Relaxed structures: P42/mnm CoF2(100) on P42/mnm ZnSb2O6(100)

3 cells of CoF2(100) on 1 of ZnSb2O6(100), with [010] along [010]; the film is strained by +0.8% and −2.5% in the plane and +1.2% along its normal. The learned potential PET-MAD placed the film on the substrate, for up to three pairs of terminations. DFT then relaxed up to 6 Å on each side of the interface, with the rest of the substrate held and the rest of the film rigid, and the same atoms of each slab alone.

The interface (24 Co, 48 F, 48 O, 16 Sb and 8 Zn atoms), relaxed in r2SCAN+rVV10:
144
Lattice="4.6675 0 0 0 9.299 0 0 0 50.4" pbc="T T F"
O 2.943 2.947 6.52
O 2.948 6.352 6.521
O 3.112 0 6.682
Zn 2.572 4.65 7.359
Sb 2.387 1.566 7.669
Sb 2.388 7.731 7.668
O 1.287 0 8.384
O 1.242 3.003 8.462
O 1.242 6.295 8.461
O 3.666 1.577 9.133
O 3.711 4.65 9.087
O 3.665 7.724 9.133
Zn 0.031 0.002 10.021
Sb 4.65 3.098 9.968
Sb 4.65 6.203 9.967
O 0.886 4.651 10.839
O 0.945 1.612 10.89
O 0.945 7.689 10.889
O 3.228 0.001 11.445
O 3.271 3.051 11.401
O 3.272 6.248 11.403
Sb 2.334 1.559 12.319
Zn 2.334 4.65 12.319
Sb 2.334 7.74 12.319
O 1.449 0 13.204
O 1.404 3.04 13.249
O 1.404 6.259 13.249
O 3.737 1.609 13.723
O 3.737 7.689 13.723
O 3.783 4.65 13.769
Zn 0 0 14.653
Sb 0 3.091 14.653
Sb 0 6.208 14.653
O 0.885 4.65 15.538
O 0.93 1.609 15.583
O 0.93 7.689 15.583
O 3.218 0 16.102
O 3.264 3.04 16.057
O 3.264 6.259 16.057
Sb 2.334 1.559 16.987
Zn 2.334 4.65 16.987
Sb 2.334 7.74 16.987
O 1.449 0 17.872
O 1.404 3.04 17.917
O 1.404 6.259 17.917
O 3.737 1.609 18.391
O 3.783 4.65 18.436
O 3.737 7.689 18.391
Zn 0 0 19.321
Sb 0 3.091 19.321
Sb 0 6.208 19.321
O 0.937 1.609 20.242
O 0.887 4.65 20.198
O 0.937 7.69 20.242
O 3.276 3.032 20.737
O 3.276 6.267 20.737
O 3.223 0 20.786
Zn 2.361 4.65 21.625
Sb 2.322 1.551 21.665
Sb 2.322 7.748 21.665
O 1.406 0 22.535
O 1.386 3.06 22.547
O 1.386 6.239 22.547
O 3.663 1.624 23.113
O 3.662 7.676 23.113
O 3.767 4.65 23.153
Sb 0.027 3.074 23.967
Sb 0.026 6.226 23.967
Zn 0.012 0 24.126
O 0.871 4.65 24.913
O 0.807 1.649 24.97
O 0.807 7.652 24.97
F 3.232 3.148 25.415
F 3.231 6.152 25.415
F 3.111 0.001 25.485
Co 2.149 1.546 26.358
Co 2.149 4.65 26.409
Co 2.149 7.754 26.358
F 1.26 0.001 27.358
F 1.318 3.11 27.38
F 1.318 6.191 27.38
F 3.631 4.651 27.738
F 3.586 1.561 27.766
F 3.586 7.741 27.767
Co 4.474 0.002 28.721
Co 4.49 3.095 28.736
Co 4.49 6.208 28.736
F 0.707 1.549 29.693
F 0.708 4.652 29.689
F 0.707 7.754 29.693
F 3.052 0.002 30.134
F 3.053 3.105 30.129
F 3.053 6.198 30.129
Co 2.146 1.552 31.087
Co 2.146 4.652 31.087
Co 2.146 7.752 31.087
F 1.233 0.005 32.021
F 1.233 3.104 32.021
F 1.233 6.204 32.021
F 3.565 1.554 32.497
F 3.565 4.654 32.497
F 3.565 7.754 32.497
Co 4.479 0.002 33.431
Co 4.479 3.101 33.431
Co 4.479 6.201 33.431
F 0.723 1.547 34.365
F 0.723 4.646 34.365
F 0.723 7.746 34.365
F 3.058 3.098 34.843
F 3.058 6.198 34.843
F 3.058 9.298 34.843
Co 2.146 1.552 35.776
Co 2.146 4.652 35.776
Co 2.146 7.752 35.776
F 1.233 0.005 36.71
F 1.233 3.104 36.71
F 1.233 6.204 36.71
F 3.565 1.554 37.186
F 3.565 4.654 37.186
F 3.565 7.754 37.186
Co 4.479 0.002 38.121
Co 4.479 3.101 38.121
Co 4.479 6.201 38.121
F 0.749 1.55 39.037
F 0.749 4.65 39.037
F 0.749 7.75 39.037
F 3.087 0 39.582
F 3.087 3.099 39.582
F 3.087 6.199 39.582
Co 2.138 1.55 40.491
Co 2.138 4.65 40.491
Co 2.138 7.75 40.491
F 1.155 0 41.374
F 1.155 3.1 41.374
F 1.155 6.2 41.374
F 3.439 1.551 42.009
F 3.439 4.65 42.009
F 3.439 7.75 42.009
Co 4.513 3.098 42.883
Co 4.513 6.198 42.883
Co 4.513 9.297 42.883
F 0.437 1.548 43.866
F 0.437 4.648 43.866
F 0.437 7.748 43.866

The strained slab of P42/mnm CoF2(100) alone (24 Co and 48 F atoms), relaxed in r2SCAN+rVV10:
72
Lattice="4.6675 0 0 0 9.299 0 0 0 32" pbc="T T F"
F 2.77 0.002 6.731
F 2.769 3.101 6.731
F 2.77 6.2 6.732
Co 2.169 1.551 7.721
Co 2.169 4.651 7.722
Co 2.169 7.751 7.722
F 1.109 0.002 8.61
F 1.109 3.1 8.61
F 1.11 6.201 8.611
F 3.492 1.552 9.228
F 3.492 4.652 9.23
F 3.493 7.751 9.229
Co 4.465 0.002 10.121
Co 4.465 3.101 10.121
Co 4.466 6.201 10.122
F 0.751 1.552 11.034
F 0.749 4.651 11.035
F 0.748 7.752 11.036
F 3.079 0.002 11.565
F 3.078 3.102 11.564
F 3.08 6.201 11.566
Co 2.141 1.552 12.485
Co 2.141 4.652 12.485
Co 2.141 7.752 12.485
F 1.228 0.005 13.419
F 1.228 3.105 13.419
F 1.228 6.204 13.419
F 3.561 1.554 13.895
F 3.561 4.654 13.895
F 3.561 7.754 13.895
Co 4.474 0.002 14.83
Co 4.474 3.101 14.83
Co 4.474 6.201 14.83
F 0.719 1.547 15.763
F 0.719 4.646 15.763
F 0.719 7.746 15.763
F 3.053 3.099 16.241
F 3.053 6.198 16.241
F 3.053 9.298 16.241
Co 2.141 1.552 17.174
Co 2.141 4.652 17.174
Co 2.141 7.752 17.174
F 1.228 0.005 18.108
F 1.228 3.105 18.108
F 1.228 6.204 18.108
F 3.561 1.554 18.584
F 3.561 4.654 18.584
F 3.561 7.754 18.584
Co 4.474 0.002 19.519
Co 4.474 3.101 19.519
Co 4.474 6.201 19.519
F 0.744 1.55 20.435
F 0.744 4.65 20.435
F 0.744 7.75 20.435
F 3.082 0 20.98
F 3.082 3.1 20.98
F 3.082 6.199 20.98
Co 2.133 1.551 21.89
Co 2.133 4.65 21.89
Co 2.133 7.75 21.89
F 1.15 0 22.772
F 1.15 3.1 22.772
F 1.15 6.2 22.772
F 3.434 1.551 23.407
F 3.434 4.65 23.407
F 3.434 7.75 23.407
Co 4.508 3.098 24.281
Co 4.508 6.198 24.281
Co 4.508 9.297 24.281
F 0.432 1.548 25.265
F 0.432 4.648 25.265
F 0.432 7.748 25.265
